Relaxed structures from a DFT study of these cases:
- interstitial P in TiSi2 (Cmcm)
- off-center P on Ti's site in TiSi2 (Cmcm)
- P on Si's site in TiSi2 (Cmcm)

They can include metastable forms and reference structures, such as a clean host or a free molecule. Learned potentials proposed many of the starting structures, and made any amorphous part.

A periodic cell (PSi144Ti72), relaxed in r2SCAN:
217
Lattice="-10.5825 0 -10.6963 10.5825 0 -10.6963 10.5825 -13.5139 0" pbc="T T T"
P 1.764 -2.222 -20.501
Ti 7.029 -12.099 -18.711
Ti 10.569 -12.108 -18.716
Si 5.283 -10.124 -18.716
Si 8.809 -10.124 -18.719
Si 3.525 -7.557 -18.698
Si 7.055 -7.551 -18.718
Ti 5.312 -5.388 -18.709
Si 3.582 -3.395 -18.667
Si -1.854 -0.736 -18.675
Si 1.764 -0.705 -18.749
Ti 1.764 -5.445 -18.475
Si 8.803 -12.689 -16.922
Si 12.346 -12.68 -16.924
Si 7.051 -10.132 -16.933
Si 10.579 -10.138 -16.943
Ti 5.298 -8.157 -16.928
Ti 8.817 -8.151 -16.943
Si 3.588 -5.998 -16.882
Si 7.059 -5.974 -16.937
Si 5.307 -3.385 -16.929
Si 1.764 -3.341 -16.947
Ti -0.018 -1.369 -16.944
Ti 3.546 -1.369 -16.944
Ti 3.527 -12.11 -15.154
Ti 7.055 -12.112 -15.153
Ti 10.583 -12.11 -15.152
Ti 14.11 -12.11 -15.152
Si 8.818 -10.127 -15.156
Si 12.346 -10.128 -15.156
Si 10.575 -7.575 -15.175
Si 7.055 -7.546 -15.153
Ti 1.764 -5.357 -15.16
Ti 8.804 -5.363 -15.172
Si -3.528 -3.374 -15.153
Si -0.003 -3.367 -15.156
Si 3.53 -3.367 -15.156
Si 7.055 -3.374 -15.153
Si -1.761 -0.78 -15.16
Si 1.764 -0.777 -15.167
Si 5.289 -0.78 -15.16
Si 1.764 -10.128 -15.15
Si 5.292 -10.127 -15.15
Si -0.007 -7.575 -15.131
Si 3.535 -7.575 -15.131
Ti -1.779 -5.363 -15.135
Ti 5.306 -5.363 -15.135
Si -5.294 -0.78 -15.146
Si 5.307 -12.689 -13.384
Si 8.828 -12.724 -13.375
Si 12.346 -12.724 -13.373
Si 15.865 -12.724 -13.375
Si 3.531 -10.138 -13.364
Si 7.059 -10.132 -13.373
Si 10.583 -10.14 -13.374
Si 14.11 -10.14 -13.374
Ti 1.764 -8.151 -13.362
Ti 5.293 -8.151 -13.364
Ti 8.812 -8.157 -13.378
Ti 12.346 -8.163 -13.396
Si 0.002 -5.971 -13.371
Si 3.526 -5.971 -13.371
Si 7.051 -5.974 -13.369
Si 10.522 -5.998 -13.424
Si -5.276 -3.385 -13.377
Si -1.756 -3.383 -13.37
Si 1.764 -3.381 -13.375
Si 5.284 -3.383 -13.37
Si 8.803 -3.385 -13.377
Ti -3.503 -1.391 -13.388
Ti 0.004 -1.39 -13.375
Ti 3.524 -1.39 -13.375
Ti 7.03 -1.391 -13.388
Ti 12.346 -5.445 -11.831
Ti -0.014 -12.108 -11.591
Ti 3.541 -12.108 -11.591
Ti 7.081 -12.099 -11.595
Ti 10.587 -12.116 -11.59
Ti 14.105 -12.116 -11.59
Ti 17.612 -12.099 -11.595
Si 1.764 -10.126 -11.587
Si 5.301 -10.124 -11.587
Si 8.827 -10.124 -11.59
Si 12.346 -10.128 -11.594
Si 15.865 -10.124 -11.59
Si -3.528 -7.551 -11.588
Si 7.055 -7.551 -11.588
Si 10.585 -7.557 -11.608
Si 14.108 -7.557 -11.608
Si 0 -7.54 -11.584
Si 3.527 -7.54 -11.584
Ti -5.27 -5.388 -11.597
Ti -1.758 -5.368 -11.589
Ti 1.764 -5.363 -11.59
Ti 5.285 -5.368 -11.589
Ti 8.798 -5.388 -11.597
Si -3.517 -3.383 -11.591
Si 0.004 -3.374 -11.589
Si 3.523 -3.374 -11.589
Si 7.045 -3.383 -11.591
Si 10.528 -3.395 -11.639
Si -1.753 -0.783 -11.59
Si 1.764 -0.784 -11.59
Si 5.28 -0.783 -11.59
Si -8.819 -0.705 -11.558
Si -5.201 -0.736 -11.631
Si 8.729 -0.736 -11.631
Si 5.35 -12.679 -9.805
Si 8.83 -12.726 -9.805
Si 12.346 -12.725 -9.805
Si 15.863 -12.726 -9.805
Si 19.342 -12.679 -9.805
Si 1.764 -12.598 -9.805
Si -0.008 -10.132 -9.805
Si 3.536 -10.132 -9.805
Si 7.07 -10.126 -9.805
Si 10.586 -10.14 -9.805
Si 14.106 -10.14 -9.805
Si 17.623 -10.126 -9.805
Ti 1.764 -8.154 -9.805
Ti 8.823 -8.156 -9.805
Ti 12.346 -8.16 -9.805
Ti 15.869 -8.156 -9.805
Ti -1.764 -8.149 -9.805
Ti 5.292 -8.149 -9.805
Si -3.52 -5.974 -9.805
Si 0.003 -5.963 -9.805
Si 3.525 -5.963 -9.805
Si 7.047 -5.974 -9.805
Si 10.615 -6.007 -9.805
Si 14.078 -6.007 -9.805
Si 12.346 -4.306 -9.805
Si -5.3 -3.42 -9.805
Si -1.758 -3.391 -9.805
Si 1.764 -3.385 -9.805
Si 5.286 -3.391 -9.805
Si 8.828 -3.42 -9.805
Ti -3.516 -1.405 -9.805
Ti 0.002 -1.397 -9.805
Ti 3.526 -1.397 -9.805
Ti 7.043 -1.405 -9.805
Ti -6.781 -1.293 -9.805
Ti 10.309 -1.293 -9.805
Ti 3.541 -12.108 -8.019
Ti 7.081 -12.099 -8.015
Ti 10.587 -12.116 -8.02
Ti 14.105 -12.116 -8.02
Si 1.764 -10.126 -8.023
Si 5.301 -10.124 -8.023
Si 8.827 -10.124 -8.02
Si 12.346 -10.128 -8.016
Si 7.055 -7.551 -8.022
Si 10.585 -7.557 -8.002
Si 0 -7.54 -8.026
Si 3.527 -7.54 -8.026
Ti -1.758 -5.368 -8.021
Ti 1.764 -5.363 -8.02
Ti 5.285 -5.368 -8.021
Ti 8.798 -5.388 -8.013
Si -3.517 -3.383 -8.019
Si 0.004 -3.374 -8.021
Si 3.523 -3.374 -8.021
Si 7.045 -3.383 -8.019
Si 10.528 -3.395 -7.971
Si -1.753 -0.783 -8.02
Si 1.764 -0.784 -8.02
Si 5.28 -0.783 -8.02
Si -5.201 -0.736 -7.979
Si 5.307 -12.689 -6.226
Si 8.828 -12.724 -6.235
Si 12.346 -12.724 -6.237
Si 15.865 -12.724 -6.235
Si 3.531 -10.138 -6.246
Si 7.059 -10.132 -6.237
Si 10.583 -10.14 -6.235
Si 14.11 -10.14 -6.235
Ti 1.764 -8.151 -6.248
Ti 5.293 -8.151 -6.246
Ti 8.812 -8.157 -6.232
Ti 12.346 -8.163 -6.214
Si 0.002 -5.971 -6.239
Si 3.526 -5.971 -6.239
Si 7.051 -5.974 -6.241
Si 10.522 -5.998 -6.186
Si -1.756 -3.383 -6.24
Si 1.764 -3.381 -6.235
Si 5.284 -3.383 -6.24
Si 8.803 -3.385 -6.233
Ti -3.503 -1.391 -6.222
Ti 0.004 -1.39 -6.235
Ti 3.524 -1.39 -6.235
Ti 7.03 -1.391 -6.222
Ti 7.055 -12.112 -4.457
Ti 10.583 -12.11 -4.458
Si 5.292 -10.127 -4.46
Si 8.818 -10.127 -4.453
Si 3.535 -7.575 -4.479
Si 7.055 -7.546 -4.457
Ti 5.306 -5.363 -4.475
Si -0.003 -3.367 -4.454
Si 3.53 -3.367 -4.454
Si -1.761 -0.78 -4.45
Ti 1.764 -5.357 -4.449
Si 1.764 -0.777 -4.443
Si 8.803 -12.689 -2.688
Si 12.346 -12.68 -2.686
Si 7.051 -10.132 -2.677
Si 10.579 -10.138 -2.667
Ti 5.298 -8.157 -2.682
Ti 8.817 -8.151 -2.667
Si 3.588 -5.998 -2.727
Si 7.059 -5.974 -2.672
Si 1.764 -3.341 -2.663
Ti -0.018 -1.369 -2.666
Ti 3.546 -1.369 -2.666
Si 8.809 -10.124 -0.89
Si 3.582 -3.395 -0.943

A periodic cell (PSi144Ti72), relaxed in r2SCAN:
217
Lattice="-10.5825 0 -10.6963 10.5825 0 -10.6963 10.5825 -13.5139 0" pbc="T T T"
Si 1.764 -3.166 -20.501
Ti 7.055 -12.126 -18.719
Ti 10.583 -12.122 -18.72
Si 8.818 -10.14 -18.721
Si 3.555 -7.604 -18.653
Si 7.052 -7.548 -18.717
Ti 5.313 -5.345 -18.668
Si -0.024 -3.346 -18.651
Si 3.551 -3.346 -18.651
Si -1.769 -0.781 -18.714
Si 1.764 -0.764 -18.71
Ti 1.764 -5.336 -18.313
Si 8.817 -12.719 -16.933
Si 12.346 -12.708 -16.927
Si 7.058 -10.156 -16.936
Si 10.581 -10.148 -16.941
Ti 5.308 -8.177 -16.916
Ti 8.812 -8.164 -16.949
Si 3.613 -6.019 -16.853
Si 7.06 -5.98 -16.931
Si -1.775 -3.36 -16.909
Si 5.302 -3.36 -16.909
Si 1.764 -3.287 -16.858
Ti -0.011 -1.357 -16.915
Ti 3.539 -1.357 -16.915
Ti 3.53 -12.121 -15.155
Ti 7.055 -12.126 -15.153
Ti 10.58 -12.121 -15.151
Ti 14.113 -12.121 -15.151
Si 8.816 -10.145 -15.16
Si 12.346 -10.141 -15.162
Si 7.055 -7.551 -15.153
Si 10.569 -7.589 -15.196
Ti 8.798 -5.351 -15.184
Si -3.528 -3.356 -15.153
Si 7.055 -3.356 -15.153
Si -5.286 -0.782 -15.16
Si 1.764 -10.141 -15.144
Si 5.294 -10.145 -15.146
Si -0.013 -7.589 -15.11
Si 3.541 -7.589 -15.11
Ti -1.785 -5.351 -15.122
Ti 1.764 -5.35 -15.14
Ti 5.312 -5.351 -15.122
Si -0.014 -3.362 -15.125
Si 3.542 -3.362 -15.125
Si -1.769 -0.782 -15.146
Si 1.764 -0.775 -15.142
Si 5.296 -0.782 -15.146
Si 10.497 -6.019 -13.453
Si 5.293 -12.719 -13.374
Si 8.818 -12.722 -13.367
Si 12.346 -12.718 -13.365
Si 15.875 -12.722 -13.367
Si 7.052 -10.156 -13.371
Si 10.579 -10.154 -13.378
Si 14.113 -10.154 -13.378
Si 3.529 -10.148 -13.366
Ti 1.764 -8.159 -13.357
Ti 5.298 -8.164 -13.357
Ti 8.802 -8.177 -13.391
Ti 12.346 -8.172 -13.402
Si -0.008 -5.971 -13.359
Si 3.536 -5.971 -13.359
Si 7.05 -5.98 -13.375
Si -1.771 -3.37 -13.357
Si 1.764 -3.371 -13.359
Si 5.298 -3.37 -13.357
Si 8.808 -3.36 -13.397
Ti -3.527 -1.38 -13.37
Ti -0.003 -1.385 -13.36
Ti 3.53 -1.385 -13.36
Ti 7.055 -1.38 -13.37
Ti 12.346 -5.336 -11.993
Si 10.555 -7.604 -11.653
Si 14.138 -7.604 -11.653
Si 10.559 -3.346 -11.656
Ti 0.001 -12.122 -11.586
Ti 3.527 -12.122 -11.586
Ti 7.055 -12.126 -11.587
Ti 10.583 -12.124 -11.587
Ti 14.109 -12.124 -11.587
Ti 17.637 -12.126 -11.587
Si 8.816 -10.153 -11.597
Si 15.876 -10.153 -11.597
Si 1.764 -10.133 -11.584
Si 5.292 -10.14 -11.585
Si 12.346 -10.142 -11.596
Si -3.53 -7.548 -11.589
Si -0.004 -7.544 -11.579
Si 3.532 -7.544 -11.579
Si 7.058 -7.548 -11.589
Ti -1.772 -5.358 -11.584
Ti 1.764 -5.359 -11.588
Ti 5.299 -5.358 -11.584
Ti -5.269 -5.345 -11.638
Ti 8.797 -5.345 -11.638
Si -3.53 -3.36 -11.586
Si -0.002 -3.371 -11.583
Si 3.529 -3.371 -11.583
Si 7.058 -3.36 -11.586
Si -8.819 -0.764 -11.597
Si -5.286 -0.781 -11.592
Si -1.765 -0.787 -11.585
Si 1.764 -0.789 -11.586
Si 5.293 -0.787 -11.585
Si 8.814 -0.781 -11.592
Si 1.764 -12.7 -9.805
Si 5.294 -12.718 -9.805
Si 8.819 -12.727 -9.805
Si 12.346 -12.729 -9.805
Si 15.873 -12.727 -9.805
Si 19.399 -12.718 -9.805
Si 7.054 -10.155 -9.805
Si 10.584 -10.154 -9.805
Si 14.108 -10.154 -9.805
Si 17.639 -10.155 -9.805
Si -0.001 -10.143 -9.805
Si 3.529 -10.143 -9.805
Ti -1.772 -8.158 -9.805
Ti 1.764 -8.154 -9.805
Ti 5.299 -8.158 -9.805
Ti 8.811 -8.196 -9.805
Ti 12.346 -8.171 -9.805
Ti 15.881 -8.196 -9.805
Si 10.313 -6.11 -9.805
Si 14.38 -6.11 -9.805
Si -3.531 -5.972 -9.805
Si -0.005 -5.964 -9.805
Si 3.533 -5.964 -9.805
Si 7.058 -5.972 -9.805
P 12.346 -5.405 -9.805
Si -5.306 -3.387 -9.805
Si -1.768 -3.377 -9.805
Si 1.764 -3.38 -9.805
Si 5.295 -3.377 -9.805
Si 8.834 -3.387 -9.805
Ti -7.042 -1.397 -9.805
Ti -3.528 -1.39 -9.805
Ti -0.001 -1.393 -9.805
Ti 3.528 -1.393 -9.805
Ti 7.056 -1.39 -9.805
Ti 10.57 -1.397 -9.805
Ti 3.527 -12.122 -8.024
Ti 7.055 -12.126 -8.023
Ti 10.583 -12.124 -8.023
Ti 14.109 -12.124 -8.023
Si 8.816 -10.153 -8.013
Si 15.876 -10.153 -8.013
Si 1.764 -10.133 -8.026
Si 5.292 -10.14 -8.025
Si 12.346 -10.142 -8.014
Si 10.555 -7.604 -7.957
Si -0.004 -7.544 -8.031
Si 3.532 -7.544 -8.031
Si 7.058 -7.548 -8.021
Ti -1.772 -5.358 -8.026
Ti 1.764 -5.359 -8.022
Ti 5.299 -5.358 -8.026
Ti 8.797 -5.345 -7.972
Si -3.53 -3.36 -8.024
Si -0.002 -3.371 -8.027
Si 3.529 -3.371 -8.027
Si 7.058 -3.36 -8.024
Si -5.286 -0.781 -8.018
Si -1.765 -0.787 -8.025
Si 1.764 -0.789 -8.024
Si 5.293 -0.787 -8.025
Ti 1.764 -8.159 -6.253
Ti 5.298 -8.164 -6.253
Si -0.008 -5.971 -6.251
Si 3.536 -5.971 -6.251
Si -1.771 -3.37 -6.253
Si 1.764 -3.371 -6.251
Si 5.298 -3.37 -6.253
Ti -0.003 -1.385 -6.25
Ti 3.53 -1.385 -6.25
Si 5.293 -12.719 -6.236
Si 8.818 -12.722 -6.243
Si 12.346 -12.718 -6.245
Si 15.875 -12.722 -6.243
Si 7.052 -10.156 -6.239
Si 10.579 -10.154 -6.231
Si 14.113 -10.154 -6.231
Si 3.529 -10.148 -6.244
Ti 8.802 -8.177 -6.219
Ti 12.346 -8.172 -6.207
Si 7.05 -5.98 -6.235
Si 10.497 -6.019 -6.157
Ti -3.527 -1.38 -6.24
Ti 7.055 -1.38 -6.24
Ti 7.055 -12.126 -4.457
Ti 10.58 -12.121 -4.459
Si 5.294 -10.145 -4.464
Si 3.541 -7.589 -4.5
Si 7.055 -7.551 -4.457
Ti 1.764 -5.35 -4.47
Ti 5.312 -5.351 -4.488
Si -0.014 -3.362 -4.485
Si 3.542 -3.362 -4.485
Si -1.769 -0.782 -4.464
Si 1.764 -0.775 -4.468
Si 8.816 -10.145 -4.45
Si 3.613 -6.019 -2.757
Si 1.764 -3.287 -2.752
Si 8.817 -12.719 -2.677
Si 12.346 -12.708 -2.682
Si 7.058 -10.156 -2.674
Si 10.581 -10.148 -2.669
Ti 5.308 -8.177 -2.694
Ti 8.812 -8.164 -2.661
Si 7.06 -5.98 -2.679
Si 5.302 -3.36 -2.7
Ti -0.011 -1.357 -2.695
Ti 3.539 -1.357 -2.695
Si 3.551 -3.346 -0.959
Si 8.818 -10.14 -0.889

A periodic cell (PSi144Ti72), relaxed in r2SCAN:
217
Lattice="-10.5825 0 -10.6963 10.5825 0 -10.6963 10.5825 -13.5139 0" pbc="T T T"
P 1.919 -2.021 -20.501
Ti 7.04 -12.106 -18.714
Ti 10.58 -12.115 -18.72
Si 5.288 -10.124 -18.72
Si 8.815 -10.126 -18.721
Si 3.53 -7.548 -18.723
Si 7.059 -7.545 -18.719
Ti 5.307 -5.375 -18.723
Si 3.571 -3.376 -18.722
Si -1.842 -0.757 -18.685
Si 1.776 -0.638 -18.742
Ti 1.745 -5.432 -18.643
Si 1.769 -3.361 -16.977
Si 5.295 -3.379 -16.953
Ti -0.01 -1.389 -16.964
Ti 3.556 -1.366 -16.96
Si 8.813 -12.701 -16.932
Si 12.355 -12.651 -16.907
Si 7.054 -10.13 -16.94
Si 10.586 -10.135 -16.94
Ti 8.822 -8.151 -16.943
Ti 5.294 -8.149 -16.94
Si 3.549 -5.975 -16.926
Si 7.057 -5.967 -16.941
Ti 3.534 -12.106 -15.162
Ti 7.065 -12.108 -15.165
Ti 10.587 -12.11 -15.154
Si 1.768 -10.123 -15.154
Si 5.295 -10.121 -15.159
Si 8.823 -10.125 -15.162
Si 12.35 -10.123 -15.152
Si 3.529 -7.553 -15.154
Si 10.581 -7.557 -15.162
Si 7.052 -7.548 -15.164
Ti 1.762 -5.361 -15.167
Ti 5.289 -5.364 -15.157
Ti 8.81 -5.37 -15.161
Si 0.004 -3.376 -15.169
Si 3.523 -3.368 -15.175
Si 7.039 -3.383 -15.17
Si -1.751 -0.785 -15.169
Si 1.769 -0.781 -15.179
Si 5.292 -0.779 -15.162
Ti 14.116 -12.106 -15.145
Si -0.001 -7.557 -15.144
Ti -1.773 -5.37 -15.145
Si -5.29 -0.779 -15.144
Si 5.322 -12.669 -13.4
Si 8.837 -12.727 -13.384
Si 12.351 -12.731 -13.375
Si 15.871 -12.728 -13.371
Si 0.003 -10.135 -13.366
Si 3.536 -10.133 -13.372
Si 7.064 -10.126 -13.382
Si 10.587 -10.139 -13.377
Si 14.111 -10.135 -13.368
Ti 8.812 -8.154 -13.385
Ti 12.346 -8.153 -13.377
Ti 1.765 -8.148 -13.371
Ti 5.289 -8.148 -13.376
Si 0.004 -5.967 -13.375
Si 3.518 -5.969 -13.38
Si 7.035 -5.978 -13.381
Si 10.55 -5.988 -13.383
Si -5.288 -3.379 -13.353
Si -1.749 -3.388 -13.377
Si 1.764 -3.386 -13.385
Si 5.272 -3.389 -13.384
Si 8.766 -3.396 -13.403
Ti -3.486 -1.393 -13.398
Ti 0.011 -1.395 -13.385
Ti 3.523 -1.394 -13.383
Ti 7.031 -1.4 -13.386
Ti 12.328 -5.432 -11.663
Si 10.458 -3.421 -11.671
Si -5.151 -0.702 -11.65
Ti -0.002 -12.115 -11.586
Ti 3.56 -12.096 -11.603
Ti 7.1 -12.085 -11.606
Ti 10.593 -12.113 -11.593
Ti 14.109 -12.116 -11.589
Ti 17.623 -12.106 -11.592
Si -1.768 -10.126 -11.585
Si 1.772 -10.119 -11.59
Si 5.309 -10.115 -11.594
Si 8.831 -10.122 -11.596
Si 12.349 -10.131 -11.591
Si 15.87 -10.124 -11.586
Si 7.043 -7.555 -11.595
Si 10.571 -7.604 -11.614
Si -3.524 -7.545 -11.587
Si 0.004 -7.538 -11.587
Si 3.525 -7.539 -11.59
Si 14.113 -7.548 -11.583
Ti -5.275 -5.375 -11.583
Ti -1.752 -5.367 -11.591
Ti 1.762 -5.364 -11.593
Ti 5.27 -5.373 -11.597
Ti 8.767 -5.405 -11.606
Si -7.012 -3.376 -11.584
Si -3.501 -3.377 -11.595
Si 0.009 -3.374 -11.593
Si 3.516 -3.376 -11.595
Si 7.013 -3.391 -11.6
Si -1.738 -0.781 -11.596
Si 1.767 -0.788 -11.592
Si 5.277 -0.79 -11.591
Si 8.74 -0.757 -11.621
Si -8.806 -0.638 -11.564
Si 8.84 -12.729 -9.805
Si 12.35 -12.73 -9.805
Si 15.867 -12.734 -9.805
Si 19.359 -12.724 -9.805
Si 5.389 -12.641 -9.805
Si 1.795 -12.478 -9.805
Si -0.001 -10.128 -9.805
Si 3.547 -10.127 -9.805
Si 7.073 -10.126 -9.805
Si 10.587 -10.146 -9.805
Si 14.109 -10.14 -9.805
Si 17.631 -10.132 -9.805
Ti 1.766 -8.157 -9.805
Ti 8.806 -8.164 -9.805
Ti 12.343 -8.165 -9.805
Ti 15.875 -8.151 -9.805
Ti -1.76 -8.149 -9.805
Ti 5.289 -8.15 -9.805
Si 10.525 -6.106 -9.805
Si -3.512 -5.972 -9.805
Si 0.005 -5.964 -9.805
Si 3.518 -5.967 -9.805
Si 7.022 -5.986 -9.805
Si 14.101 -5.949 -9.805
Si 11.881 -3.985 -9.805
Si 8.742 -3.456 -9.805
Si -5.264 -3.402 -9.805
Si -1.746 -3.394 -9.805
Si 1.763 -3.388 -9.805
Si 5.266 -3.402 -9.805
Ti -3.488 -1.402 -9.805
Ti 0.008 -1.398 -9.805
Ti 3.523 -1.401 -9.805
Ti 7.026 -1.421 -9.805
Ti 10.323 -1.411 -9.805
Ti -6.638 -1.24 -9.805
Ti 3.56 -12.096 -8.007
Ti 7.1 -12.085 -8.004
Ti 10.593 -12.113 -8.017
Ti 14.109 -12.116 -8.021
Si 1.772 -10.119 -8.02
Si 5.309 -10.115 -8.016
Si 8.831 -10.122 -8.014
Si 12.349 -10.131 -8.019
Si 7.043 -7.555 -8.015
Si 10.571 -7.604 -7.996
Si 0.004 -7.538 -8.023
Si 3.525 -7.539 -8.02
Ti -1.752 -5.367 -8.019
Ti 1.762 -5.364 -8.017
Ti 5.27 -5.373 -8.013
Ti 8.767 -5.405 -8.004
Si -3.501 -3.377 -8.015
Si 0.009 -3.374 -8.017
Si 3.516 -3.376 -8.015
Si 7.013 -3.391 -8.01
Si -1.738 -0.781 -8.014
Si 1.767 -0.788 -8.018
Si 5.277 -0.79 -8.019
Si -5.151 -0.702 -7.96
Si 10.458 -3.421 -7.939
Si 5.322 -12.669 -6.21
Si 8.837 -12.727 -6.226
Si 12.351 -12.731 -6.235
Si 15.871 -12.728 -6.239
Si 3.536 -10.133 -6.237
Si 7.064 -10.126 -6.228
Si 10.587 -10.139 -6.233
Si 14.111 -10.135 -6.242
Ti 8.812 -8.154 -6.225
Ti 12.346 -8.153 -6.233
Ti 1.765 -8.148 -6.239
Ti 5.289 -8.148 -6.234
Si 0.004 -5.967 -6.235
Si 3.518 -5.969 -6.23
Si 7.035 -5.978 -6.229
Si 10.55 -5.988 -6.227
Si -1.749 -3.388 -6.233
Si 1.764 -3.386 -6.225
Si 5.272 -3.389 -6.226
Si 8.766 -3.396 -6.207
Ti -3.486 -1.393 -6.211
Ti 0.011 -1.395 -6.225
Ti 3.523 -1.394 -6.227
Ti 7.031 -1.4 -6.224
Ti 10.587 -12.11 -4.456
Si 5.295 -10.121 -4.451
Si 3.529 -7.553 -4.456
Ti 5.289 -5.364 -4.453
Ti 7.065 -12.108 -4.445
Si 8.823 -10.125 -4.448
Si 7.052 -7.548 -4.446
Ti 1.762 -5.361 -4.443
Si 0.004 -3.376 -4.441
Si 3.523 -3.368 -4.435
Si 7.039 -3.383 -4.44
Si -1.751 -0.785 -4.441
Si 1.769 -0.781 -4.431
Si 8.813 -12.701 -2.678
Si 12.355 -12.651 -2.703
Si 7.054 -10.13 -2.67
Ti 8.822 -8.151 -2.666
Ti 5.294 -8.149 -2.67
Si 3.549 -5.975 -2.684
Si 7.057 -5.967 -2.669
Si 1.769 -3.361 -2.633
Ti -0.01 -1.389 -2.646
Ti 3.556 -1.366 -2.65
